Relaxed structures: Pmn21 Cu3PSe4(010) on Fm-3m CeO2(111)

1 cell of Cu3PSe4(010) on 4 of CeO2(111), with [001] along [1-21]; the film is strained by +4.5% and +0.4% in the plane and −1.6% along its normal. The learned potential PET-MAD placed the film on the substrate, for up to three pairs of terminations. DFT then relaxed up to 6 Å on each side of the interface, with the rest of the substrate held and the rest of the film rigid, and the same atoms of each slab alone.

The interface (24 Ce, 24 Cu, 48 O, 8 P and 32 Se atoms), relaxed in r2SCAN+rVV10:
136
Lattice="0 6.6408 0 -7.6681 0 0 0 0 57.6" pbc="T T F"
O -7.664 0.002 7.216
O -3.83 0.002 7.216
O -5.747 3.322 7.216
O -1.913 3.322 7.216
Ce -5.749 1.106 7.971
Ce -1.915 1.106 7.971
Ce -7.666 4.427 7.971
Ce -3.832 4.427 7.971
O -7.666 2.215 8.77
O -3.832 2.215 8.77
O -5.749 5.535 8.77
O -1.915 5.535 8.77
O -5.75 1.107 10.29
O -1.916 1.107 10.29
O -7.667 4.428 10.29
O -3.833 4.428 10.29
Ce -3.836 2.216 11.086
Ce -0.002 2.216 11.086
Ce -5.753 5.536 11.086
Ce -1.919 5.536 11.086
O -3.834 0 11.861
O 0 0 11.861
O -5.751 3.32 11.861
O -1.917 3.32 11.861
O -3.834 2.214 13.423
O 0 2.214 13.423
O -5.751 5.534 13.423
O -1.917 5.534 13.423
Ce -3.834 0 14.206
Ce 0 0 14.206
Ce -5.751 3.32 14.206
Ce -1.917 3.32 14.206
O -5.751 1.107 14.989
O -1.917 1.107 14.989
O -3.834 4.427 14.989
O 0 4.427 14.989
O -3.834 0 16.554
O 0 0 16.554
O -5.751 3.32 16.554
O -1.917 3.32 16.554
Ce -5.751 1.107 17.336
Ce -1.917 1.107 17.336
Ce -3.834 4.427 17.336
Ce 0 4.427 17.336
O -3.834 2.214 18.119
O 0 2.214 18.119
O -5.751 5.534 18.119
O -1.917 5.534 18.119
O -5.752 1.096 19.688
O -1.917 1.099 19.685
O -3.832 4.433 19.69
O -0.003 4.433 19.69
Ce -3.833 2.214 20.46
Ce -0.002 2.214 20.46
Ce -5.752 5.529 20.473
Ce -1.918 5.527 20.475
O -5.752 3.314 21.241
O -3.829 0.001 21.278
O -0.006 0.001 21.278
O -1.918 3.313 21.253
O -7.664 2.247 22.779
O -3.841 2.247 22.779
O -5.752 5.494 22.806
O -1.918 5.483 22.83
Ce -3.835 0.029 23.578
Ce -0.001 0.029 23.578
Ce -5.752 3.294 23.565
Ce -1.918 3.293 23.586
O -1.919 1.134 24.228
O -5.753 1.11 24.264
O -7.648 4.371 24.467
O -3.857 4.371 24.467
Cu -7.628 4.412 26.415
Cu -3.883 4.413 26.415
Se -3.825 0.199 26.682
Se -0.018 0.198 26.683
Se -1.921 3.326 27.38
P -1.922 1.013 27.557
Se -5.755 3.508 27.583
Cu -5.756 1.116 27.825
Cu -1.923 4.397 29.578
Se -1.923 0.223 29.67
P -5.756 4.389 29.722
Se -5.756 0.033 29.966
Cu -3.804 1.193 30.745
Cu -0.042 1.195 30.742
Se -7.626 3.589 30.785
Se -3.886 3.587 30.786
Se -3.782 0.244 32.969
Se -0.063 0.254 32.967
Cu -7.646 4.464 33.054
Cu -3.849 4.47 33.055
P -1.924 1.051 34.035
Se -1.923 3.369 33.968
Cu -5.758 1.067 34.165
Se -5.752 3.533 34.184
Se -1.914 0.212 36.131
Cu -1.92 4.39 36.15
Se -5.756 0.046 36.348
P -5.752 4.369 36.281
Cu -3.811 1.139 37.259
Cu -0.014 1.147 37.26
Se -7.611 3.563 37.347
Se -3.893 3.569 37.349
Se -3.782 0.244 39.499
Se -0.063 0.254 39.497
Cu -7.646 4.464 39.584
Cu -3.849 4.47 39.586
Se -1.923 3.369 40.498
P -1.924 1.051 40.565
Cu -5.758 1.067 40.695
Se -5.752 3.533 40.714
Se -1.914 0.212 42.661
Cu -1.92 4.39 42.68
P -5.752 4.369 42.811
Se -5.756 0.046 42.878
Cu -3.811 1.139 43.789
Cu -0.014 1.147 43.79
Se -7.611 3.563 43.877
Se -3.893 3.569 43.879
Se -3.782 0.244 46.029
Se -0.063 0.254 46.028
Cu -7.65 4.482 46.101
Cu -3.87 4.48 46.101
Se -1.926 3.35 46.94
P -1.924 1.044 47.045
Se -5.76 3.555 47.218
Cu -5.762 1.093 47.439
Se -1.921 0.176 49.119
Cu -1.911 4.28 49.158
P -5.751 4.362 49.345
Cu -3.879 1.426 49.548
Se -5.759 0.029 49.648
Cu -7.638 1.434 49.551
Se -7.588 3.598 50.406
Se -3.913 3.593 50.396

The strained slab of Pmn21 Cu3PSe4(010) alone (24 Cu, 8 P and 32 Se atoms), relaxed in r2SCAN+rVV10:
64
Lattice="0 6.6408 0 -7.6681 0 0 0 0 38.4" pbc="T T F"
Se -3.775 0.262 7.229
Se -0.069 0.262 7.232
Se -1.924 3.332 7.976
Cu -3.796 4.729 8.047
Cu -0.052 4.727 8.047
P -1.922 1.009 8.28
Cu -5.754 0.991 8.455
Se -5.757 3.477 8.484
Cu -1.925 4.407 10.169
Se -1.925 0.219 10.409
P -5.757 4.36 10.565
Se -5.759 0.031 10.678
Cu -3.812 1.169 11.517
Cu -0.04 1.173 11.514
Se -3.848 3.576 11.571
Se 0 3.579 11.569
Se -3.785 0.22 13.745
Se -0.066 0.23 13.743
Cu -7.649 4.44 13.83
Cu -3.852 4.446 13.831
Se -1.926 3.345 14.744
P -1.927 1.028 14.811
Cu -5.761 1.043 14.941
Se -5.755 3.509 14.96
Se -1.917 0.188 16.907
Cu -1.923 4.366 16.926
Se -5.759 0.022 17.124
P -5.755 4.345 17.057
Cu -3.814 1.115 18.035
Cu -0.017 1.123 18.036
Se -7.614 3.54 18.123
Se -3.896 3.545 18.125
Se -3.785 0.22 20.275
Se -0.066 0.23 20.273
Cu -7.649 4.44 20.36
Cu -3.852 4.446 20.362
P -1.927 1.028 21.341
Se -1.926 3.345 21.274
Cu -5.761 1.043 21.471
Se -5.755 3.509 21.49
Se -1.917 0.188 23.437
Cu -1.923 4.366 23.456
P -5.755 4.345 23.587
Se -5.759 0.022 23.654
Cu -3.814 1.115 24.565
Cu -0.017 1.123 24.566
Se -7.614 3.54 24.653
Se -3.896 3.545 24.655
Se -3.785 0.22 26.805
Se -0.066 0.23 26.803
Cu -7.653 4.458 26.877
Cu -3.873 4.456 26.877
Se -1.929 3.326 27.716
P -1.927 1.021 27.821
Se -5.763 3.531 27.994
Cu -5.765 1.069 28.215
Se -1.924 0.152 29.895
Cu -1.914 4.256 29.934
P -5.754 4.338 30.121
Cu -7.641 1.411 30.327
Cu -3.882 1.402 30.324
Se -5.762 0.005 30.424
Se -7.591 3.574 31.182
Se -3.916 3.569 31.172
